Relaxed structures: Fm-3m CdO(100) on I-42m Zr3GeO8(001)

5 cells of CdO(100) on 2 of Zr3GeO8(001), with [031] along [110]; the film is strained by −4.8% and −4.8% in the plane and +5.7% along its normal. The learned potential PET-MAD placed the film on the substrate, for up to three pairs of terminations. DFT then relaxed up to 6 Å on each side of the interface, with the rest of the substrate held and the rest of the film rigid, and the same atoms of each slab alone.

The interface (50 Cd, 8 Ge, 114 O and 24 Zr atoms), relaxed in r2SCAN+rVV10:
196
Lattice="5.0088 5.0088 0 -5.0088 5.0088 0 0 0 60.48" pbc="T T F"
O 1.334 1.342 7.872
O -1.346 3.671 7.87
O 3.663 3.671 7.87
O 1.334 6.351 7.872
Ge 2.499 2.505 8.577
Ge 2.499 7.514 8.577
Zr -0.006 5.011 8.807
Zr 5.003 5.011 8.807
O 1.418 3.585 9.539
O -1.429 6.434 9.538
O 3.58 6.434 9.538
O 1.418 8.594 9.539
O 0.961 0.966 10.474
O -0.971 4.044 10.472
O 4.038 4.044 10.472
O 0.961 5.975 10.474
Zr -0.002 2.507 11.363
Zr -2.508 5.012 11.363
Zr 2.501 5.012 11.363
Zr -0.002 7.516 11.363
O -1.531 1.532 12.294
O -3.479 3.48 12.292
O 1.53 3.48 12.292
O -1.531 6.541 12.294
O 1.069 1.069 13.056
O -1.069 3.94 13.056
O 3.94 3.94 13.056
O 1.069 6.078 13.056
Ge 0 0 13.993
Zr -2.504 2.504 13.993
Zr 2.504 2.504 13.993
Ge 0 5.009 13.993
O -1.069 1.069 14.93
O -3.94 3.94 14.93
O 1.069 3.94 14.93
O -1.069 6.078 14.93
O 1.519 1.519 15.655
O -1.519 3.49 15.655
O 3.49 3.49 15.655
O 1.519 6.528 15.655
Zr 0 2.504 16.606
Zr -2.504 5.009 16.606
Zr 2.504 5.009 16.606
Zr 0 7.513 16.606
O -0.985 0.985 17.558
O -4.023 4.023 17.558
O 0.985 4.023 17.558
O -0.985 5.994 17.558
O 1.435 1.435 18.283
O -1.435 3.573 18.283
O 3.573 3.573 18.283
O 1.435 6.444 18.283
Zr 0 0 19.22
Ge -2.504 2.504 19.22
Ge 2.504 2.504 19.22
Zr 0 5.009 19.22
O -1.435 1.435 20.157
O -3.573 3.573 20.157
O 1.435 3.573 20.157
O -1.435 6.444 20.157
O 0.986 0.986 20.882
O -0.986 4.023 20.882
O 4.023 4.023 20.882
O 0.986 5.994 20.882
Zr 0 2.504 21.833
Zr -2.504 5.009 21.833
Zr 2.504 5.009 21.833
Zr 0 7.513 21.833
O 1.518 3.493 22.75
O -1.508 1.524 22.811
O -1.506 6.526 22.779
O 1.495 8.502 22.795
O 1.075 1.091 23.474
O -1.144 3.964 23.544
O 1.117 6.077 23.505
O 3.905 3.963 23.565
Ge -0.019 0.063 24.409
Ge 0.004 5.023 24.361
Zr -2.491 7.51 24.449
Zr 2.462 7.513 24.546
O 0.992 3.849 25.221
O -0.948 6.166 25.3
O 1.015 8.98 25.349
O -1.064 1.111 25.393
O -3.423 6.551 26.01
O -1.688 3.487 26.348
O 1.554 6.41 26.276
O -1.518 8.458 26.458
Zr 0.159 2.785 26.873
Zr -3.192 4.832 27.171
Zr -0.278 6.973 27.15
Zr 2.864 5.193 27.32
O -0.041 0.99 27.848
O 1.072 4.212 27.88
O -1.664 5.793 28.065
O 0.839 8.321 28.127
O 2.908 5.511 29.345
Cd -0.009 1.544 30.197
Cd 0.952 4.535 30.204
Cd 1.949 7.591 30.197
O -1.074 3.457 30.311
Cd -0.992 8.61 30.346
Cd -1.995 5.582 30.364
O 0.037 6.561 30.389
O 2.047 2.616 30.45
O -4.05 4.641 30.555
Cd -1.007 3.568 32.736
O 1.008 4.585 32.73
O -0.056 1.562 32.788
Cd 1.969 2.557 32.771
Cd -4.006 4.574 32.828
O -1.988 5.571 32.832
Cd -0.005 6.59 32.771
O 2.008 7.55 32.758
O -1.034 8.61 32.768
Cd 2.982 5.575 32.886
Cd -0.014 1.569 35.251
O 1.99 2.571 35.251
O -1.016 3.573 35.251
O -4.021 4.574 35.251
Cd 0.988 4.574 35.251
Cd -2.018 5.576 35.251
O 2.991 5.576 35.251
O -0.014 6.578 35.251
Cd 1.99 7.58 35.251
Cd -1.016 8.581 35.251
O -0.014 1.569 37.737
Cd 1.99 2.571 37.737
Cd -1.016 3.573 37.737
Cd -4.021 4.574 37.737
O 0.988 4.574 37.737
O -2.018 5.576 37.737
Cd 2.991 5.576 37.737
Cd -0.014 6.578 37.737
O 1.99 7.58 37.737
O -1.016 8.581 37.737
Cd -0.014 1.569 40.224
O 1.99 2.571 40.224
O -1.016 3.573 40.224
O -4.021 4.574 40.224
Cd 0.988 4.574 40.224
Cd -2.018 5.576 40.224
O 2.991 5.576 40.224
O -0.014 6.578 40.224
Cd 1.99 7.58 40.224
Cd -1.016 8.581 40.224
O -0.014 1.569 42.711
Cd 1.99 2.571 42.711
Cd -1.016 3.573 42.711
Cd -4.021 4.574 42.711
O 0.988 4.574 42.711
O -2.018 5.576 42.711
Cd 2.991 5.576 42.711
Cd -0.014 6.578 42.711
O 1.99 7.58 42.711
O -1.016 8.581 42.711
Cd -0.014 1.569 45.198
O 1.99 2.571 45.198
O -1.016 3.573 45.198
O -4.021 4.574 45.198
Cd 0.988 4.574 45.198
Cd -2.018 5.576 45.198
O 2.991 5.576 45.198
O -0.014 6.578 45.198
Cd 1.99 7.58 45.198
Cd -1.016 8.581 45.198
O -0.014 1.569 47.685
Cd 1.99 2.571 47.685
Cd -1.016 3.573 47.685
Cd -4.021 4.574 47.685
O 0.988 4.574 47.685
O -2.018 5.576 47.685
Cd 2.991 5.576 47.685
Cd -0.014 6.578 47.685
O 1.99 7.58 47.685
O -1.016 8.581 47.685
Cd -0.014 1.569 50.148
O 1.989 2.571 50.132
O -1.016 3.572 50.132
O -4.021 4.574 50.132
Cd 0.988 4.574 50.148
Cd -2.018 5.576 50.148
O 2.991 5.576 50.132
O -0.014 6.578 50.132
Cd 1.989 7.579 50.148
Cd -1.016 8.581 50.148
O -0.015 1.567 52.585
Cd 1.99 2.569 52.596
Cd -1.015 3.571 52.596
Cd -4.021 4.573 52.596
O 0.987 4.572 52.585
O -2.018 5.574 52.585
Cd 2.992 5.574 52.596
Cd -0.013 6.576 52.596
O 1.989 7.578 52.585
O -1.016 8.579 52.585

The strained slab of Fm-3m CdO(100) alone (50 Cd and 50 O atoms), relaxed in r2SCAN+rVV10:
100
Lattice="5.0088 5.0088 0 -5.0088 5.0088 0 0 0 35.84" pbc="T T F"
Cd -0.018 1.573 6.802
O 1.986 2.575 6.794
O -1.019 3.577 6.794
O -4.025 4.578 6.794
Cd 0.984 4.578 6.802
Cd -2.021 5.58 6.802
O 2.988 5.58 6.794
O -0.017 6.582 6.794
Cd 1.986 7.584 6.802
Cd -1.019 8.585 6.802
O -0.018 1.573 9.24
Cd 1.986 2.575 9.248
Cd -1.02 3.577 9.248
Cd -4.025 4.579 9.248
O 0.984 4.579 9.24
O -2.021 5.58 9.241
Cd 2.987 5.58 9.248
Cd -0.018 6.582 9.248
O 1.986 7.584 9.24
O -1.019 8.586 9.24
Cd -0.018 1.573 11.703
O 1.986 2.575 11.703
O -1.02 3.577 11.703
O -4.025 4.579 11.703
Cd 0.984 4.579 11.703
Cd -2.021 5.581 11.703
O 2.988 5.581 11.703
O -0.018 6.582 11.703
Cd 1.986 7.584 11.703
Cd -1.019 8.586 11.703
O -0.018 1.573 14.189
Cd 1.986 2.575 14.189
Cd -1.02 3.577 14.189
Cd -4.025 4.579 14.189
O 0.984 4.579 14.189
O -2.021 5.581 14.189
Cd 2.988 5.581 14.189
Cd -0.018 6.582 14.189
O 1.986 7.584 14.189
O -1.019 8.586 14.189
Cd -0.018 1.573 16.676
O 1.986 2.575 16.676
O -1.02 3.577 16.676
O -4.025 4.579 16.676
Cd 0.984 4.579 16.676
Cd -2.021 5.581 16.676
O 2.988 5.581 16.676
O -0.018 6.582 16.676
Cd 1.986 7.584 16.676
Cd -1.019 8.586 16.676
O -0.018 1.573 19.163
Cd 1.986 2.575 19.163
Cd -1.02 3.577 19.163
Cd -4.025 4.579 19.163
O 0.984 4.579 19.163
O -2.021 5.581 19.163
Cd 2.988 5.581 19.163
Cd -0.018 6.582 19.163
O 1.986 7.584 19.163
O -1.019 8.586 19.163
Cd -0.018 1.573 21.65
O 1.986 2.575 21.65
O -1.02 3.577 21.65
O -4.025 4.579 21.65
Cd 0.984 4.579 21.65
Cd -2.021 5.581 21.65
O 2.988 5.581 21.65
O -0.018 6.582 21.65
Cd 1.986 7.584 21.65
Cd -1.019 8.586 21.65
O -0.018 1.573 24.137
Cd 1.986 2.575 24.137
Cd -1.02 3.577 24.137
Cd -4.025 4.579 24.137
O 0.984 4.579 24.137
O -2.021 5.581 24.137
Cd 2.988 5.581 24.137
Cd -0.018 6.582 24.137
O 1.986 7.584 24.137
O -1.019 8.586 24.137
Cd -0.018 1.573 26.6
O 1.986 2.575 26.584
O -1.02 3.577 26.584
O -4.025 4.579 26.584
Cd 0.984 4.579 26.6
Cd -2.022 5.581 26.6
O 2.987 5.58 26.584
O -0.018 6.582 26.584
Cd 1.986 7.584 26.6
Cd -1.02 8.586 26.6
O -0.018 1.572 29.037
Cd 1.986 2.574 29.048
Cd -1.019 3.576 29.048
Cd -4.024 4.577 29.048
O 0.983 4.577 29.037
O -2.022 5.579 29.037
Cd 2.988 5.579 29.048
Cd -0.017 6.581 29.048
O 1.985 7.582 29.037
O -1.02 8.584 29.037

The interface (50 Cd, 8 Ge, 114 O and 24 Zr atoms), relaxed in r2SCAN+rVV10:
196
Lattice="5.0088 5.0088 0 -5.0088 5.0088 0 0 0 60.48" pbc="T T F"
O 1.163 1.177 7.857
O -1.17 3.853 7.858
O 3.839 3.853 7.858
O 1.163 6.186 7.857
Zr -0.005 2.514 8.815
Zr -2.511 5.018 8.814
Zr 2.498 5.018 8.814
Zr -0.005 7.523 8.815
O -1.504 1.508 9.707
O -3.507 3.511 9.705
O 1.502 3.511 9.705
O -1.504 6.517 9.707
O 1.074 1.077 10.533
O -1.073 3.934 10.532
O 1.074 6.085 10.533
O -1.073 8.943 10.532
Ge 0 0 11.443
Zr -2.505 2.506 11.419
Zr 2.503 2.506 11.419
Ge 0 5.009 11.443
O -1.078 1.078 12.355
O -3.929 3.932 12.356
O 1.079 3.932 12.356
O -1.078 6.087 12.355
O 1.519 1.519 13.099
O -1.519 3.49 13.099
O 3.49 3.49 13.099
O 1.519 6.528 13.099
Zr 0 2.504 14.05
Zr -2.504 5.009 14.05
Zr 2.504 5.009 14.05
Zr 0 7.513 14.05
O -0.985 0.985 15.002
O -4.023 4.023 15.002
O 0.985 4.023 15.002
O -0.985 5.994 15.002
O 1.435 1.435 15.727
O -1.435 3.573 15.727
O 3.573 3.573 15.727
O 1.435 6.444 15.727
Zr 0 0 16.664
Ge -2.504 2.504 16.664
Ge 2.504 2.504 16.664
Zr 0 5.009 16.664
O -1.435 1.435 17.601
O -3.573 3.573 17.601
O 1.435 3.573 17.601
O -1.435 6.444 17.601
O 0.986 0.986 18.326
O -0.986 4.023 18.326
O 4.023 4.023 18.326
O 0.986 5.994 18.326
Zr 0 2.504 19.277
Zr -2.504 5.009 19.277
Zr 2.504 5.009 19.277
Zr 0 7.513 19.277
O -1.519 1.519 20.229
O -3.49 3.49 20.229
O 1.519 3.49 20.229
O -1.519 6.528 20.229
O 1.069 1.069 20.954
O -1.069 3.94 20.954
O 3.94 3.94 20.954
O 1.069 6.078 20.954
Ge 0 0 21.891
Zr -2.504 2.504 21.891
Zr 2.504 2.504 21.891
Ge 0 5.009 21.891
O 1.072 3.939 22.808
O -1.063 6.078 22.823
O 3.937 6.078 22.81
O 1.063 8.948 22.821
O -1.528 3.494 23.561
O -3.483 6.525 23.56
O 1.524 6.543 23.59
O -1.528 8.486 23.594
Zr 0.002 2.506 24.483
Zr -2.507 5.006 24.488
Zr 2.501 5.009 24.546
Zr 0.001 7.514 24.517
O -0.999 1.041 25.433
O -4.012 4.026 25.444
O 0.967 4 25.428
O -1.032 6.023 25.449
O 1.407 1.445 26.26
O -1.45 3.604 26.261
O 3.583 3.724 26.277
O 1.385 6.332 26.268
Ge 2.427 2.665 27.094
Ge 2.543 7.387 27.091
Zr -4.858 5.04 27.176
Zr -0.19 5.012 27.177
O -1.316 1.369 27.958
O 1.274 3.676 27.957
O -1.482 6.625 27.976
O 1.441 8.434 27.973
O -0.782 4.588 29.281
O -4.268 5.466 29.277
Cd -0.018 2.522 29.725
Cd -3.045 3.557 30.141
Cd -1.996 6.498 30.145
Cd 3.947 4.535 30.372
Cd 1.028 5.52 30.372
O -0.016 7.532 30.53
O 1.951 3.461 30.579
O 3.024 6.594 30.581
O -3.014 3.627 32.589
O -2.028 6.428 32.587
Cd 2.002 3.484 32.805
O 4.014 4.539 32.847
O 0.962 5.515 32.847
Cd 2.974 6.57 32.805
Cd -0.016 7.532 32.777
Cd -0.999 4.491 32.853
Cd -4.042 5.563 32.854
O -0.016 2.522 32.963
Cd -0.016 2.523 35.274
Cd -3.021 3.525 35.274
O 1.987 3.525 35.274
O -1.018 4.526 35.274
Cd 3.991 4.526 35.274
O -4.023 5.528 35.274
Cd 0.986 5.528 35.274
Cd -2.02 6.53 35.274
O 2.989 6.53 35.274
O -0.016 7.532 35.274
O -0.016 2.523 37.761
O -3.021 3.525 37.761
Cd 1.987 3.525 37.761
Cd -1.018 4.526 37.761
O 3.991 4.526 37.761
Cd -4.023 5.528 37.761
O 0.986 5.528 37.761
O -2.02 6.53 37.761
Cd 2.989 6.53 37.761
Cd -0.016 7.532 37.761
Cd -0.016 2.523 40.248
Cd -3.021 3.525 40.248
O 1.987 3.525 40.248
O -1.018 4.526 40.248
Cd 3.991 4.526 40.248
O -4.023 5.528 40.248
Cd 0.986 5.528 40.248
Cd -2.02 6.53 40.248
O 2.989 6.53 40.248
O -0.016 7.532 40.248
O -0.016 2.523 42.735
O -3.021 3.525 42.735
Cd 1.987 3.525 42.735
Cd -1.018 4.526 42.735
O 3.991 4.526 42.735
Cd -4.023 5.528 42.735
O 0.986 5.528 42.735
O -2.02 6.53 42.735
Cd 2.989 6.53 42.735
Cd -0.016 7.532 42.735
Cd -0.016 2.523 45.222
Cd -3.021 3.525 45.222
O 1.987 3.525 45.222
O -1.018 4.526 45.222
Cd 3.991 4.526 45.222
O -4.023 5.528 45.222
Cd 0.986 5.528 45.222
Cd -2.02 6.53 45.222
O 2.989 6.53 45.222
O -0.016 7.532 45.222
O -0.016 2.523 47.709
O -3.021 3.525 47.709
Cd 1.987 3.525 47.709
Cd -1.018 4.526 47.709
O 3.991 4.526 47.709
Cd -4.023 5.528 47.709
O 0.986 5.528 47.709
O -2.02 6.53 47.709
Cd 2.989 6.53 47.709
Cd -0.016 7.532 47.709
Cd -0.016 2.523 50.172
Cd -3.022 3.524 50.172
O 1.987 3.525 50.155
O -1.018 4.526 50.155
Cd 3.991 4.526 50.172
O -4.023 5.528 50.155
Cd 0.985 5.528 50.172
Cd -2.02 6.53 50.172
O 2.989 6.53 50.155
O -0.016 7.532 50.155
O -0.017 2.521 52.609
O -3.022 3.523 52.609
Cd 1.988 3.523 52.62
Cd -1.017 4.525 52.62
O 3.99 4.524 52.609
Cd -4.023 5.527 52.62
O 0.985 5.526 52.609
O -2.02 6.528 52.609
Cd 2.99 6.528 52.62
Cd -0.015 7.53 52.62
